Relaxed crystal structures

LiMnRhO4 (Imma), relaxed in r2SCAN+U+rVV10:
{"group": "Imma", "cell": {"a": 5.742, "b": 6.034, "c": 8.227}, "sites": [["Li", "4e", 0, 0.25, 0.6241], ["Mn", "4c", 0.25, 0.25, 0.25], ["Rh", "4a", 0, 0, 0], ["O", "8h", 0, 0.0367, 0.2469], ["O", "8i", 0.2343, 0.25, 0.0195]]}

LiMnO2 (C2/m), relaxed in r2SCAN+U+rVV10:
{"group": "C2/m", "cell": {"a": 5.41, "b": 2.809, "c": 5.319, "beta": 115.64}, "sites": [["Li", "2d", 0, 0.5, 0.5], ["Mn", "2a", 0, 0, 0], ["O", "4i", 0.2732, 0, 0.7667]]}

LiMnO2 (Pnma), relaxed in r2SCAN+U+rVV10:
{"group": "Pnma", "cell": {"a": 10.347, "b": 2.785, "c": 5.05}, "sites": [["Li", "4c", 0.11, 0.25, 0.5416], ["Mn", "4c", 0.1343, 0.25, 1.0437], ["O", "4c", 0.3, 0.25, 0.3193], ["O", "4c", 0.9456, 0.25, 0.7505]]}

LiMnO2 (P21/c), relaxed in r2SCAN+U+rVV10:
{"group": "P2_1/c", "cell": {"a": 5.025, "b": 5.888, "c": 5.039, "beta": 108.41}, "sites": [["Li", "4e", 0.2566, 0.3757, 0.0056], ["Mn", "4e", 0.2436, 0.8752, 0.0009], ["O", "4e", 0.004, 0.1084, 0.7753], ["O", "4e", 0.4679, 0.6432, 0.2502]]}

LiMnO2 (P21), relaxed in r2SCAN+U+rVV10:
{"group": "P2_1", "cell": {"a": 2.815, "b": 9.848, "c": 2.992, "beta": 116.55}, "sites": [["Li", "2a", 0.0006, 0, 0.1697], ["Mn", "2a", 0.2514, 0.7418, 0.3847], ["O", "2a", 0.1353, 0.3566, 0.376], ["O", "2a", 0.3755, 0.1268, 0.8726]]}

LiRhO2 (Cmc21), no spin, relaxed in r2SCAN+U+rVV10:
{"group": "Cmc2_1", "cell": {"a": 2.984, "b": 5.319, "c": 9.568}, "sites": [["Li", "4a", 0, 0.2354, 0], ["Rh", "4a", 0, 0.126, 0.2617], ["O", "4a", 0, 0.2008, 0.6499], ["O", "4a", 0, 0.4565, 0.377]]}

LiMnO2 (Cm), relaxed in r2SCAN+U+rVV10:
{"group": "Cm", "cell": {"a": 5.481, "b": 2.789, "c": 14.863, "beta": 99.42}, "sites": [["Li", "2a", 0.377, 0, 0.1598], ["Li", "2a", 0.0886, 0, 0.496], ["Li", "2a", 0.6533, 0, 0.8316], ["Mn", "2a", -0.0079, 0, -0.0011], ["Mn", "2a", 0.3295, 0, 0.335], ["Mn", "2a", 0.2905, 0, 0.6713], ["O", "2a", 0.6452, 0, 0.0778], ["O", "2a", 0.3235, 0, 0.9251], ["O", "2a", 0.9369, 0, 0.2614], ["O", "2a", 0.748, 0, 0.4141], ["O", "2a", 0.6184, 0, 0.5976], ["O", "2a", 0.9441, 0, 0.75]]}

LiMnO2 (Pnma), relaxed in r2SCAN+U+rVV10:
{"group": "Pnma", "cell": {"a": 9.868, "b": 2.802, "c": 5.208}, "sites": [["Li", "4c", 0.1052, 0.75, 0.5998], ["Mn", "4c", 0.1322, 0.25, 0.1055], ["O", "4c", 0.261, 0.25, 0.4563], ["O", "4c", 0.981, 0.25, 0.7545]]}

LiGaO2 (Pnma), no spin, relaxed in r2SCAN+U+rVV10:
{"group": "Pnma", "cell": {"a": 9.513, "b": 2.886, "c": 4.936}, "sites": [["Li", "4c", 0.1025, 0.75, 0.5836], ["Ga", "4c", 0.1338, 0.25, 0.0747], ["O", "4c", 0.2563, 0.25, 0.404], ["O", "4c", 0.9872, 0.25, 0.7719]]}

LiGaO2 (R-3m), no spin, relaxed in r2SCAN+U+rVV10:
{"group": "R-3m", "cell": {"a": 2.901, "c": 14.334}, "sites": [["Li", "3a", 0, 0, 0], ["Ga", "3b", 0, 0, 0.5], ["O", "6c", 0, 0, 0.2419]]}
